Relaxed structures: amorphous SiO2/HfO2 with an oxide layer of 75% La and 25% Sr

Each slab has the added oxide between SiO2 below and HfO2 above. Learned potentials melted, quenched and relaxed it. DFT then relaxed only its middle, for up to 12 steps.

A slab (Hf24La6O107Si24Sr2), relaxed in r2SCAN:
163
Lattice="10.5 0 0 0 10.5 0 0 0 30" pbc="T T F"
O 4.485 0.013 5.048
O 4.401 7.62 5.11
O 4.502 2.638 5.594
Si 3.951 9.093 5.646
O 2.312 8.982 5.688
O 3.802 5.15 5.79
Si 5.057 1.201 6.045
O 6.688 1.162 6.209
O 2.048 3.235 6.422
Si 3.596 3.694 6.438
Si 4.222 6.594 6.391
O 0.42 6.954 6.824
Si 1.615 8.083 6.897
O 10.227 4.294 7.047
O 8.996 0.065 7.096
O 5.656 6.439 7.133
O 4.698 9.013 7.11
O 8.428 6.353 7.323
O 2.917 7.122 7.306
Si 7.608 0.792 7.526
Si 0.862 3.185 7.522
O 4.47 0.941 7.562
Si 9.959 5.845 7.563
O 0.477 1.61 7.705
O 0.916 9.347 7.698
Si 10.395 0.1 7.959
O 4.059 3.789 7.986
Si 6.963 6.134 8.025
O 6.933 4.547 8.316
Si 5.059 10.08 8.258
O 8.03 2.126 8.397
O 6.671 10.283 8.425
O 1.39 3.783 8.949
Si 7.121 3.204 9.162
O 10.212 5.791 9.181
O 5.717 2.484 9.423
O 6.773 7.007 9.364
Si 4.229 3.125 9.464
O 4.177 9.93 9.593
O 10.383 10.456 9.586
O 3.338 1.861 9.927
Si 0.832 4.897 10.017
O 1.689 8.423 10.113
O 2.09 5.87 10.345
O 4.29 7.355 10.53
O 7.708 3.483 10.643
Si 3.579 0.466 10.7
Si 5.939 7.461 10.689
Si 0.827 9.71 10.712
O 4.181 4.118 10.763
Si 2.673 7.302 10.778
O 6.306 9.04 10.893
O 2.098 0.144 11.26
O 0.164 4.239 11.308
O 7.18 1.011 11.615
O 6.48 6.61 11.928
O 4.649 0.29 11.987
Si 7.317 2.579 12.014
O 10.382 9.513 11.951
Si 6.266 10.216 12.013
La 8.585 5.412 12.207
Si 4.339 3.671 12.348
O 10.262 6.923 12.431
O 2.487 7.537 12.4
O 5.877 3.156 12.51
O 3.283 2.514 12.784
O 8.49 3.052 12.971
La 0.626 2.544 13.163
Si 1.142 7.053 13.223
O 4.108 4.97 13.325
O 6.726 9.591 13.398
O 1.55 5.519 13.729
Sr 5.074 7.594 13.822
La 9.262 9.257 13.862
O 10.105 0.748 14.16
Hf 3.756 1.008 14.292
Si 3.011 5.231 14.543
O 8.522 5.822 14.521
O 0.851 7.941 14.55
O 4.02 9.618 14.86
O 10.471 3.224 15.108
O 5.093 1.979 15.168
O 2.172 1.351 15.34
O 3.342 6.604 15.297
O 2.632 3.982 15.417
O 6.714 7.391 15.542
O 7.652 1.113 15.651
O 6.424 4.724 15.781
La 0.016 5.539 15.832
Si 7.443 5.985 15.768
Hf 9.627 1.505 16.022
Hf 6.633 2.772 16.179
La 2.454 8.694 16.321
Sr 6.884 9.494 16.569
O 9.528 9.904 16.596
Hf 2.115 2.751 17.014
O 8.523 3.06 16.983
O 8.434 5.948 17.1
O 0.541 7.332 17.465
O 0.312 1.938 17.611
O 0.756 4.372 17.634
O 3.212 1.362 17.943
O 5.705 2.656 17.9
O 3.476 4.258 17.983
O 1.45 9.791 18.103
Hf 10.062 8.955 18.306
O 8.141 8.258 18.451
O 5.91 10.132 18.637
Hf 9.52 3.526 18.673
O 3.519 7.998 18.762
O 5.965 6.334 18.857
Hf 5.197 4.382 18.959
La 1.831 5.849 19.035
Hf 4.77 1.228 19.084
Hf 8.061 6.329 19.142
O 7.514 4.371 19.19
O 9.926 5.346 19.766
Hf 2.368 9.388 19.788
O 9.366 2.233 20.064
O 9.21 9.927 20.117
O 6.544 1.551 20.238
O 0.769 8.229 20.183
Hf 7.222 10.132 20.189
O 1.451 3.532 20.326
O 3.922 5.423 20.323
Hf 4.91 7.237 20.326
O 4.468 2.917 20.392
O 3.847 0.171 20.701
O 1.295 0.42 20.837
O 6.492 8.391 20.922
O 8.906 7.186 21.023
O 3.312 7.974 21.315
Hf 0.253 2.149 21.423
Hf 2.918 3.923 21.664
Hf 10.274 5.746 21.934
O 5.997 6.158 21.92
Hf 10.25 9.227 21.859
Hf 5.657 2.161 22.007
O 6.412 0.129 22.108
O 1.867 5.499 22.252
Hf 2.771 0.408 22.487
O 9.961 3.833 22.534
O 9.919 0.665 22.63
Hf 7.633 7.451 22.569
O 2.018 2.336 22.66
O 7.441 2.54 22.825
O 4.652 3.96 22.762
O 1.485 9.463 22.791
O 0.399 7.374 23.039
Hf 2.49 7.532 23.043
O 8.575 9.131 23.186
O 4.487 1.151 23.311
O 8.697 5.873 23.275
Hf 8.209 0.789 23.745
O 3.607 9.265 23.743
Hf 5.527 9.716 23.724
Hf 5.294 5.673 23.785
O 6.092 7.744 23.895
Hf 8.333 3.916 23.96
O 3.54 6.405 24.287
O 6.679 4.675 24.759
O 6.767 0.097 24.915
O 8.931 2.26 24.864

A slab (Hf24La6O107Si24Sr2), relaxed in r2SCAN:
163
Lattice="10.5 0 0 0 10.5 0 0 0 29" pbc="T T F"
O 0.985 2.749 5.087
O 1.237 5.369 5.213
O 4.037 5.784 5.284
O 2.299 7.861 5.438
O 2.121 0.061 5.46
O 10.129 0.573 5.461
O 9.185 4.072 5.669
Si 1.067 1.28 5.796
O 7.373 2.01 5.848
Si 0.334 4.105 5.784
O 6.572 4.59 5.772
Si 2.515 6.272 5.761
O 6.233 7.219 5.832
O 8.583 8.67 5.766
Si 5.492 5.781 6.098
Si 7.741 3.559 6.3
Si 1.964 9.177 6.335
O 6.373 9.893 6.305
Si 9.562 9.841 6.374
Si 7.108 8.425 6.465
Si 7.122 0.737 6.864
O 0.416 9.106 6.886
O 8.574 0.166 7.391
O 1.441 1.63 7.365
O 0.587 4.054 7.384
O 2.531 6.176 7.379
O 5.068 5.57 7.659
O 2.905 9.26 7.662
O 3.155 3.699 7.929
O 7.752 3.458 7.956
O 7.347 8.009 8.024
O 6.284 1.317 8.12
Si 1.657 3.068 8.101
Si 3.575 5.255 8.213
Si 7.048 2.411 9.027
Si 2.479 9.28 9.201
Si 7.981 8.122 9.546
O 1.873 0.228 9.749
O 1.373 3.108 9.695
O 3.605 5.794 9.725
O 8.171 1.537 9.783
O 9.014 9.432 9.772
O 8.694 6.663 9.881
O 1.535 8.176 9.959
O 5.893 2.946 10.067
O 3.838 9.448 10.132
Si 8.835 0.333 10.646
O 0.477 5.428 10.61
O 6.75 8.432 10.56
O 5.891 0.485 10.765
O 8.875 3.95 10.935
Si 9.365 5.55 10.883
Si 2.955 0.074 10.985
Si 1.344 4.085 10.989
Si 5.307 1.909 11.229
O 9.96 1.261 11.373
O 3.662 1.469 11.382
Si 3.676 5.754 11.357
O 2.79 4.396 11.622
Si 1.644 8.149 11.614
Si 6.467 9.691 11.566
O 7.987 10.282 11.948
Si 9.562 2.756 11.99
O 2.77 7.026 11.952
O 5.034 5.805 12.14
O 2.256 9.629 12.14
O 0.581 3.362 12.225
O 9.006 6.018 12.396
O 0.299 7.893 12.446
O 5.585 2.536 12.652
O 5.708 9.455 12.89
Sr 6.903 4.514 13.128
O 8.781 2.776 13.368
Si 9.834 6.991 13.499
Sr 4.33 7.863 13.833
La 3.669 1.956 14.102
O 8.706 7.863 14.215
O 0.16 6.066 14.518
La 8.146 10.03 14.638
O 1.385 1.546 14.651
O 3.024 3.998 14.901
O 3.416 9.803 14.986
La 0.562 3.758 15.068
O 6.17 1.124 15.376
O 6.053 4.885 15.392
O 6.308 8.914 15.457
O 10.372 9.646 15.662
Hf 1.662 10.468 15.904
O 3.811 6.932 15.998
Hf 4.251 5.005 16.114
O 3.416 1.315 16.307
Hf 4.987 10.251 16.257
O 9.475 3.065 16.541
La 7.025 2.673 16.976
La 6.741 7.193 17.025
La 10.321 7.617 17.243
O 1.996 8.9 17.431
O 4.692 3.533 17.492
O 8.631 5.893 17.581
O 1.385 0.848 17.804
O 1.586 3.377 17.759
O 1.713 6.138 17.804
O 8.59 1.055 17.91
O 5.018 8.813 17.857
O 8.168 8.768 17.892
O 5.149 0.938 17.997
O 4.906 5.999 17.959
Hf 3.261 2.196 18.173
Hf 10.307 2.187 18.156
Hf 3.312 7.404 18.152
O 6.941 3.731 19.051
O 10.396 8.883 19.24
Hf 8.638 10.104 19.301
O 10.093 3.673 19.407
Hf 5.135 4.682 19.445
Hf 1.524 4.851 19.366
Hf 8.554 5.105 19.416
Hf 1.533 9.927 19.39
Hf 4.93 10.094 19.468
O 3.338 3.621 19.651
O 3.23 8.802 19.688
O 3.27 0.866 19.804
O 6.8 0.243 19.93
O 10.347 0.864 19.874
O 3.253 6.136 19.875
O 6.791 6.137 19.899
O 10.344 6.105 19.889
O 1.542 4.895 21.541
O 5.051 4.9 21.537
O 8.549 4.899 21.544
O 1.544 10.143 21.539
O 5.053 10.146 21.537
O 8.554 10.146 21.533
O 1.547 2.167 21.739
O 5.05 2.171 21.729
O 8.548 2.173 21.731
O 1.557 7.42 21.736
O 5.056 7.423 21.728
O 8.559 7.421 21.736
Hf 3.3 1.055 22.024
Hf 6.801 1.055 22.018
Hf 10.296 1.053 22.022
Hf 3.306 6.306 22.023
Hf 6.806 6.306 22.023
Hf 10.306 6.303 22.029
Hf 1.548 3.638 23.124
Hf 5.051 3.64 23.118
Hf 8.548 3.639 23.124
Hf 1.557 8.889 23.125
Hf 5.059 8.888 23.119
Hf 8.559 8.891 23.12
O 3.302 2.491 23.549
O 6.798 2.489 23.547
O 3.298 4.93 23.491
O 6.797 4.932 23.496
O 10.3 4.928 23.501
O 6.806 7.739 23.549
O 3.303 10.18 23.493
O 6.81 10.18 23.488
O 10.3 10.178 23.494
O 10.294 2.487 23.551
O 3.312 7.739 23.551
O 10.311 7.736 23.556

A slab (Hf24La6O107Si24Sr2), relaxed in r2SCAN:
163
Lattice="10.5 0 0 0 10.5 0 0 0 29" pbc="T T F"
O 5.09 1.649 5.101
O 2.459 2.173 5.117
O 3.092 10.142 5.084
O 7.808 2.2 5.366
O 2.63 7.328 5.391
Si 3.602 1.123 5.587
O 6.095 4.151 5.628
O 10.441 2.784 5.681
O 9.418 0.23 5.845
Si 6.279 2.517 5.818
O 2.141 4.635 5.775
O 0.182 6.115 5.837
Si 3.26 8.761 5.934
Si 1.507 3.139 6.014
Si 9.194 1.832 6.143
Si 1.749 6.162 6.167
O 4.846 8.746 6.158
O 8.343 5.433 6.274
O 9.32 8.074 6.401
Si 6.777 5.261 6.618
O 6.265 6.781 6.574
O 7.219 9.412 6.696
Si 9.443 6.507 6.773
Si 8.832 9.543 6.797
Si 6.088 8.315 7.064
O 3.617 1.126 7.217
O 6.202 2.205 7.417
O 2.619 8.9 7.412
O 1.699 2.822 7.608
O 8.988 1.961 7.768
O 1.749 6.509 7.774
O 6.53 4.688 8.118
Si 3.077 2.262 8.245
O 4.138 3.494 8.345
O 9.324 9.931 8.296
O 9.465 6.393 8.404
Si 5.746 3.326 8.495
Si 2.61 7.685 8.486
O 5.972 8.357 8.697
O 3.969 6.852 8.8
Si 9.036 0.855 8.965
O 2.613 1.863 9.743
O 1.839 8.369 9.669
Si 5.014 7.722 9.828
O 7.779 0.666 9.931
O 10.308 1.216 9.906
O 6.085 2.737 9.922
Sr 0.673 3.821 9.865
Si 9.335 6.299 10.049
O 8.368 7.52 10.399
O 9.083 4.819 10.571
O 0.295 6.673 10.77
O 4.229 8.757 10.792
O 5.948 6.896 10.861
Si 1.136 8.023 11.066
O 0.271 9.351 11.343
Si 0.081 0.441 11.355
Si 5.648 2.478 11.442
O 2.448 3.805 11.42
Si 7.687 0.288 11.523
Si 2.681 2.205 11.506
O 4.25 1.698 11.648
Si 7.264 7.685 11.581
O 7.082 9.317 11.672
O 1.328 1.285 11.886
O 6.695 1.414 12.14
O 9.167 0.613 12.161
O 5.732 3.839 12.217
O 2.286 7.719 12.16
Si 3.686 8.669 12.405
La 4.103 5.443 12.866
O 7.657 7.012 12.935
O 3.399 10.049 13.099
Sr 7.868 4.596 13.233
O 4.625 7.671 13.236
O 2.807 2.362 13.555
La 5.16 0.826 14.331
O 5.938 5.365 14.287
O 2.331 4.989 14.367
O 0.752 8.89 14.643
O 6.599 9.814 14.598
Si 2.602 3.435 14.778
La 1.626 0.323 15.109
La 6.514 7.692 15.163
O 7.259 3.139 15.279
La 0.645 6.964 15.47
O 4.102 3.253 15.575
O 8.809 6.564 15.649
O 1.646 2.804 15.93
O 3.74 10.375 15.894
Hf 5.802 4.364 16.001
O 4.758 6.107 16.304
La 8.894 2.814 17.031
O 10.14 0.712 17.129
O 10.124 4.886 17.346
O 7.308 4.922 17.399
O 2.154 7.911 17.413
O 7.513 0.853 17.509
O 10.052 8.135 17.473
O 7.465 8.184 17.517
O 2.176 0.993 17.599
Hf 3.175 2.864 17.604
O 2.356 4.805 17.609
O 4.725 8.307 17.645
Hf 8.816 6.424 17.728
Hf 3.612 6.507 17.863
Hf 8.859 9.808 17.884
Hf 3.706 10.048 17.944
O 4.678 1.424 18.008
O 4.901 3.988 17.997
O 10.337 2.836 19.014
Hf 0.873 4.689 19.027
Hf 0.835 1.091 19.075
Hf 6.347 1.059 19.1
Hf 0.946 8.087 19.09
Hf 6.154 8.168 19.114
Hf 6.304 4.76 19.181
O 5.053 6.399 19.306
O 10.263 6.405 19.317
O 5.125 9.927 19.444
O 10.25 9.874 19.372
O 2.36 2.875 19.483
O 7.257 2.906 19.492
O 7.591 6.41 19.532
O 2.328 9.792 19.512
O 2.296 6.441 19.597
O 7.621 9.848 19.576
O 1.161 1.141 21.215
O 6.41 1.135 21.227
O 1.156 4.636 21.216
O 6.406 4.63 21.229
O 1.158 8.138 21.217
O 6.407 8.126 21.229
O 3.69 1.135 21.411
O 8.939 1.133 21.421
O 3.686 4.639 21.413
O 8.933 4.63 21.429
O 3.688 8.138 21.413
O 8.936 8.133 21.424
Hf 2.572 2.886 21.695
Hf 7.822 2.881 21.716
Hf 2.571 6.387 21.697
Hf 7.822 6.382 21.715
Hf 2.573 9.887 21.697
Hf 7.825 9.883 21.711
Hf 5.156 1.134 22.808
Hf 10.414 1.134 22.806
Hf 5.155 4.635 22.809
Hf 10.413 4.632 22.808
Hf 5.155 8.134 22.809
Hf 10.412 8.134 22.807
O 1.209 2.887 23.173
O 4.009 2.886 23.224
O 6.452 2.881 23.188
O 9.266 2.88 23.241
O 1.208 6.385 23.174
O 4.009 6.388 23.229
O 6.452 6.379 23.188
O 9.267 6.385 23.237
O 1.207 9.889 23.172
O 4.008 9.886 23.232
O 6.451 9.883 23.178
O 9.265 9.885 23.237

A slab (Hf24La6O107Si24Sr2), relaxed in r2SCAN:
163
Lattice="10.5 0 0 0 10.5 0 0 0 29" pbc="T T F"
O 4.387 8.602 5.019
O 2.157 7.042 5.159
O 7.006 9.18 5.184
O 1.742 9.541 5.237
O 4.971 0.527 5.429
O 9.665 8.575 5.446
Si 2.89 8.423 5.594
Si 5.517 9.542 5.735
O 10.315 5.756 5.838
O 5.868 2.868 5.873
O 2.182 4.626 5.898
O 7.888 6.806 5.942
O 10.125 0.453 5.966
O 8.047 4.34 6.043
Si 8.16 8.385 6.017
Si 1.388 6 6.136
Si 0.329 9.527 6.056
O 3.144 2.26 6.181
Si 4.702 1.822 6.34
O 0.4 2.81 6.357
Si 8.85 5.644 6.507
Si 1.938 3.24 6.661
Si 7.188 3.207 6.765
Si 9.874 1.693 6.938
O 8.286 2.009 6.921
O 3.113 8.473 7.211
O 5.635 9.435 7.349
O 8.072 8.752 7.612
O 0.643 9.047 7.594
O 1.496 6.551 7.667
O 4.987 1.571 7.933
O 8.966 5.626 8.13
Si 1.843 8.073 8.135
O 1.97 3.516 8.246
O 6.578 3.609 8.235
O 10.328 1.296 8.423
Si 6.776 9.222 8.476
Si 5.464 2.704 9.005
O 6.205 7.962 9.333
O 7.09 10.395 9.53
Si 2.535 2.982 9.646
O 4.107 3.355 9.574
O 2.377 8.489 9.611
Si 9.213 5.537 9.722
Si 0.357 1.007 9.912
O 1.952 1.476 9.893
O 0.317 5.502 10.088
O 4.529 10.311 10.235
O 8.561 4.167 10.334
O 6.034 2.039 10.369
O 0.07 10.088 10.544
Si 6.006 0.43 10.645
O 8.677 6.798 10.557
Si 3.452 9.157 10.641
O 5.711 5.713 10.786
Si 5.831 7.291 10.753
O 9.893 1.968 10.855
O 2.066 3.78 10.963
O 4.341 7.893 11.187
Si 0.967 4.884 11.426
Si 9.097 3.216 11.555
O 6.855 7.866 11.906
O 2.682 9.616 11.97
O 6.489 0.182 12.137
Si 8.242 7.005 12.142
O 10.331 4.042 12.273
La 9.169 10.455 12.325
O 8.016 2.616 12.554
La 6.067 4.476 12.646
O 1.719 5.693 12.554
O 7.962 5.637 12.899
O 9.322 7.935 12.909
O 1.11 1.077 13.074
Si 2.035 10.309 13.336
La 3.109 7.265 13.38
Sr 1.767 3.206 13.817
O 5.061 6.072 13.944
O 1.156 9.084 13.903
O 3.371 0.028 14.28
La 5.786 1.087 14.252
O 4.504 3.106 14.298
O 8.905 9.97 14.565
Hf 10.057 8.155 14.873
O 1.09 6.87 15.379
O 3.657 7.932 15.427
O 6.003 9.596 15.606
O 8.474 7.243 15.779
O 7.367 1.498 15.95
La 5.864 6.942 16.012
O 2.042 3.04 16.16
Hf 3.865 9.852 16.242
Hf 4.176 3.454 16.282
Hf 7.966 10.094 16.337
O 4.353 1.292 16.554
O 3.701 5.513 16.729
O 9.805 9.084 16.816
Hf 2.322 7.143 16.883
O 5.939 3.72 17.115
O 2.132 9.271 17.074
O 4.456 8.437 17.714
Si 1.729 3.009 17.763
O 7.316 6.104 17.765
Hf 8.883 7.377 17.82
Hf 7.194 2.331 17.869
O 7.372 8.802 17.91
O 8.543 0.656 18.121
O 0.691 4.222 18.087
O 0.476 7.101 18.087
O 3.339 3.292 18.258
O 1.443 1.591 18.45
La 0.53 9.989 18.767
O 6.172 1.156 19.049
O 8.171 3.543 19.076
O 2.652 6.492 19.112
Hf 3.929 4.842 19.514
Hf 7.231 5.215 19.517
Hf 0.67 5.602 19.492
Hf 7.399 10.065 19.517
Sr 3.838 1.163 19.573
O 9.157 6.071 19.581
O 5.316 6.359 19.571
Hf 4.097 8.012 19.558
O 9.123 9.095 19.998
O 2.458 9.171 20.022
O 5.614 3.864 20.082
O 5.652 9.166 20.124
O 2.13 4.198 20.207
O 0.428 5.211 21.706
O 3.929 5.212 21.708
O 7.431 5.209 21.707
O 0.436 10.462 21.702
O 3.935 10.457 21.703
O 7.43 10.461 21.705
O 0.429 2.686 21.9
O 3.932 2.684 21.893
O 7.427 2.683 21.898
O 0.426 7.935 21.901
O 3.929 7.932 21.904
O 7.434 7.931 21.895
Hf 2.18 3.801 22.186
Hf 5.678 3.803 22.188
Hf 9.178 3.801 22.189
Hf 2.179 9.048 22.186
Hf 5.682 9.049 22.187
Hf 9.179 9.051 22.186
Hf 0.431 1.213 23.287
Hf 3.932 1.213 23.285
Hf 7.428 1.215 23.289
Hf 0.425 6.463 23.292
Hf 3.926 6.463 23.293
Hf 7.43 6.465 23.29
O 2.183 2.359 23.71
O 5.677 2.364 23.716
O 9.177 2.364 23.715
O 2.177 5.167 23.662
O 5.676 5.171 23.663
O 9.177 5.171 23.662
O 2.173 7.61 23.716
O 5.682 7.612 23.714
O 9.175 7.615 23.721
O 2.184 10.418 23.657
O 5.683 10.42 23.66
O 9.183 10.424 23.654

A slab (Hf24La6O107Si24Sr2), relaxed in r2SCAN:
163
Lattice="10.5 0 0 0 10.5 0 0 0 29" pbc="T T F"
O 2.104 0.169 5.218
O 1.002 2.716 5.155
O 2.278 7.878 5.177
O 9.487 4.816 5.272
O 1.642 5.239 5.284
O 3.65 2.209 5.42
O 10.461 9.365 5.479
Si 0.465 4.179 5.697
Si 2.14 1.703 5.77
Si 1.547 9.244 5.759
O 7.857 9.764 5.826
O 6.905 5.936 5.92
O 4.192 6.049 5.862
Si 2.596 6.413 5.882
O 9.032 7.354 5.863
O 5.622 3.816 6.019
Si 8.516 5.862 6.133
O 6.033 1.217 6.192
Si 9.152 8.893 6.291
Si 4.952 2.414 6.368
Si 5.515 5.344 6.535
Si 6.982 0.121 6.894
O 0.287 3.91 7.287
O 2.01 1.713 7.406
O 2.138 6.531 7.437
O 1.738 9.137 7.362
O 8.753 5.523 7.697
O 6.092 9.52 7.724
O 8.085 0.843 7.877
O 4.447 2.524 7.918
O 9.304 9.105 7.926
O 5.449 5.414 8.171
O 3.814 0.083 8.286
Si 2.284 7.912 8.259
Si 3.244 1.565 8.448
Si 9.769 4.477 8.387
O 3.886 8.082 8.508
Si 4.805 9.402 8.695
Si 8.911 10.404 8.904
O 3.087 4.933 9.37
O 0.322 5.2 9.495
O 9.82 1.112 9.566
Si 4.689 5.096 9.563
O 1.369 7.918 9.577
O 2.818 1.78 9.938
Si 9.167 2.619 9.928
O 7.511 2.491 10.095
O 8.046 9.829 10.128
O 5.273 3.746 10.234
O 5.393 9.471 10.198
Si 1.755 5.014 10.276
O 5.028 6.268 10.632
Si 6.691 3.579 10.989
O 7.392 5.106 10.969
Si 6.796 9.298 11.014
O 1.603 3.67 11.171
Si 1.082 7.674 11.17
O 7.078 7.727 11.298
Si 2.522 2.323 11.399
O 1.88 6.211 11.38
O 9.518 3.013 11.466
Si 6.381 6.309 11.54
O 10.153 7.304 11.767
O 1.723 8.996 11.879
O 1.678 1.206 12.228
O 3.739 2.683 12.338
O 6.728 10.039 12.426
La 9.892 5.117 12.52
O 6.641 3.205 12.553
Si 1.154 10.256 12.759
O 10.054 10.312 12.819
La 8.199 1.279 13.055
O 6.151 6.048 13.104
O 0.843 4.111 14.215
O 1.721 10.027 14.281
La 2.838 2.786 14.377
Hf 6.351 4.327 14.394
O 8.533 4.536 14.433
Sr 6.325 8.532 14.45
O 4.383 4.361 14.909
O 9.486 1.81 15.05
Sr 9.918 9.221 14.976
O 8.427 7.476 15.134
O 6.587 2.476 15.194
O 7.748 10.376 15.159
Hf 9.995 3.626 15.6
O 3.262 1.122 15.92
O 6.398 5.776 15.899
O 4.182 8.647 15.964
O 1.632 7.593 16.087
Hf 2.511 9.785 16.185
Hf 7.824 1.433 16.361
O 10.125 5.63 16.644
La 4.117 6.115 16.569
Hf 8.135 6.319 16.629
O 8.421 3.434 16.975
Si 0.881 6.604 17.147
O 0.47 10.152 17.085
O 0.386 2.876 17.402
O 1.991 5.478 17.593
O 6.466 0.913 17.822
O 7.93 7.957 17.847
La 4.343 1.898 17.91
O 4.954 4.272 18.04
O 9.036 0.811 18.211
O 4.878 7.672 18.206
O 2.713 10.441 18.223
O 0.301 7.608 18.287
Hf 9.597 9.266 18.493
O 7.947 5.327 18.613
Hf 0.951 1.229 18.665
Hf 9.472 3.842 18.748
O 2.48 2.635 19.044
Hf 6.371 4.344 19.43
Hf 6.523 8.066 19.424
Hf 2.009 4.593 19.54
Hf 7.332 0.995 19.611
O 0.154 5.281 19.62
La 2.907 8.441 19.636
O 7.97 2.918 19.674
O 8.012 9.551 19.808
O 3.038 6.175 19.898
O 0.375 9.898 19.866
O 5.555 2.454 19.976
O 0.07 2.556 19.977
O 5.801 6.222 20.026
O 5.304 9.551 20.003
O 1.491 0.879 21.622
O 6.738 0.875 21.61
O 1.494 4.377 21.629
O 6.741 4.382 21.613
O 1.491 7.872 21.622
O 6.739 7.874 21.617
O 4.211 0.868 21.81
O 9.466 0.878 21.812
O 4.216 4.371 21.819
O 9.467 4.374 21.816
O 4.214 7.868 21.816
O 9.465 7.876 21.81
Hf 0.084 2.626 22.11
Hf 5.327 2.62 22.094
Hf 0.085 6.125 22.107
Hf 5.333 6.121 22.104
Hf 0.082 9.625 22.102
Hf 5.328 9.62 22.099
Hf 2.747 0.867 23.207
Hf 7.994 0.874 23.196
Hf 2.75 4.368 23.212
Hf 7.994 4.374 23.199
Hf 2.747 7.866 23.207
Hf 7.997 7.875 23.199
O 1.455 2.619 23.585
O 3.898 2.614 23.629
O 6.702 2.627 23.561
O 9.142 2.623 23.631
O 1.454 6.127 23.584
O 3.898 6.116 23.634
O 6.704 6.126 23.578
O 9.144 6.127 23.625
O 1.455 9.624 23.573
O 3.898 9.617 23.632
O 6.703 9.63 23.568
O 9.144 9.625 23.625

A slab (Hf24La6O107Si24Sr2), relaxed in r2SCAN:
163
Lattice="10.5 0 0 0 10.5 0 0 0 30" pbc="T T F"
O 3.56 4.599 5.473
O 1.228 3.155 5.676
O 6.222 5.467 5.728
O 5.62 2.829 5.8
O 1.014 5.761 5.826
O 0.452 0.403 6.071
Si 5.069 4.354 6.12
Si 2.032 4.522 6.125
O 8.871 6.285 6.141
O 6.392 0.08 6.184
O 6.923 8.059 6.249
O 0.21 8.219 6.331
Si 7.275 6.494 6.483
Si 0.953 1.858 6.637
Si 10.4 6.647 6.628
Si 6.131 1.59 6.752
Si 10.399 9.663 7.004
Si 7.186 9.444 7.064
O 2.431 1.623 7.247
O 8.786 9.761 7.174
O 7.603 1.926 7.311
O 10.278 2.245 7.691
O 4.848 4.446 7.727
O 2.263 4.556 7.737
O 5.017 1.381 7.905
O 8.531 4.134 8.067
O 7.056 6.276 8.074
Si 8.781 2.547 8.199
O 0.083 6.417 8.238
Si 3.51 1.493 8.439
O 0.661 9.747 8.449
O 6.623 9.384 8.599
Si 3.548 4.322 8.696
Si 7.683 5.137 9.005
O 3.064 0.186 9.248
O 3.448 2.837 9.344
Si 1.45 0.073 9.646
Si 10.423 5.713 9.703
O 8.649 2.096 9.753
O 6.515 4.417 9.831
O 0.383 4.162 9.92
O 3.608 5.373 9.924
O 1.095 1.633 10.04
O 8.813 5.741 9.993
Si 6.611 9.331 10.24
O 6.856 0.393 10.603
O 7.655 8.093 10.586
Si 0.917 2.999 10.946
O 0.728 6.547 10.868
O 1.151 9.719 10.958
Si 7.884 1.543 11.104
O 5.3 8.946 11.15
Si 6.417 4.288 11.438
O 2.4 3.647 11.489
Si 3.497 4.85 11.451
O 7.128 2.878 11.785
O 4.865 4.081 11.925
Si 7.782 7.134 11.91
O 6.832 5.765 12.007
O 8.773 0.864 12.216
O 0.344 2.695 12.383
O 9.193 6.473 12.359
Si 0.238 6.774 12.41
O 3.037 8.81 12.436
O 3.167 6.022 12.497
Si 1.569 9.451 12.495
Si 4.585 9.264 12.601
O 4.546 0.378 12.953
O 0.568 8.25 13.012
O 7.515 8.145 13.111
La 2.914 2.054 13.356
O 1.416 0.196 13.498
O 0.832 5.779 13.593
Si 2.488 5.787 13.978
O 5.17 8.574 13.964
La 9.55 1.534 14.175
O 8.414 3.764 14.245
O 2.889 4.32 14.463
Hf 7.102 7.439 14.903
O 2.723 6.916 15.084
La 5.433 0.14 15.241
O 8.978 6.76 15.233
O 4.18 2.192 15.339
O 0.407 3.081 15.383
La 6.494 3.565 15.396
Hf 9.651 4.821 15.368
O 5.882 5.974 15.391
O 7.367 1.392 15.505
Sr 0.589 7.991 15.806
O 6.663 8.737 16.296
La 2.247 3.399 16.574
O 0.655 5.404 16.692
La 4.386 7.383 16.736
O 0.146 10.168 16.688
O 8.252 4.531 16.799
O 3.829 9.688 16.751
Sr 7.872 10.417 17.84
O 5.643 1.048 18.33
O 2.451 1.525 18.26
O 9.579 1.683 18.307
O 2.272 6.947 18.255
Hf 0.602 0.335 18.438
O 6.121 6.302 18.365
O 9.348 6.831 18.416
Hf 3.908 10.49 18.544
Hf 7.882 5.29 18.617
Hf 0.641 5.673 18.669
O 1.785 4.064 18.919
O 4.493 8.644 19.172
O 7.282 3.522 19.336
O 9.911 9.582 19.384
O 2.137 9.665 19.353
O 9.661 4.458 19.482
O 7.357 8.801 19.699
O 4.331 3.526 19.752
Hf 5.841 2.259 19.963
Hf 9.226 2.558 20.006
Hf 5.918 7.437 20.006
Hf 2.585 7.827 20.005
Hf 2.589 2.635 20.051
Hf 9.145 7.975 20.077
O 0.639 1.636 20.45
O 0.704 6.856 20.443
O 4.065 1.076 20.507
O 7.664 1.306 20.548
O 7.677 6.356 20.54
O 4.105 6.586 20.599
O 2.383 2.491 22.173
O 5.886 2.495 22.17
O 9.377 2.498 22.174
O 2.399 7.74 22.166
O 5.893 7.744 22.166
O 9.385 7.745 22.173
O 2.392 5.213 22.366
O 5.892 5.216 22.368
O 9.392 5.219 22.376
O 2.388 10.465 22.362
O 5.892 10.469 22.361
O 9.39 10.468 22.364
Hf 0.639 1.081 22.655
Hf 4.14 1.083 22.651
Hf 7.64 1.087 22.653
Hf 0.644 6.329 22.656
Hf 4.143 6.332 22.652
Hf 7.64 6.335 22.658
Hf 2.389 3.745 23.758
Hf 5.888 3.745 23.758
Hf 9.387 3.746 23.763
Hf 2.394 8.993 23.751
Hf 5.893 8.997 23.75
Hf 9.391 8.998 23.756
O 0.633 2.449 24.129
O 4.139 2.451 24.125
O 7.633 2.453 24.131
O 0.649 7.7 24.123
O 4.147 7.702 24.124
O 7.637 7.704 24.13
O 0.643 4.891 24.188
O 4.138 4.895 24.184
O 7.638 4.896 24.188
O 0.641 10.14 24.181
O 4.141 10.144 24.176
O 7.643 10.147 24.178
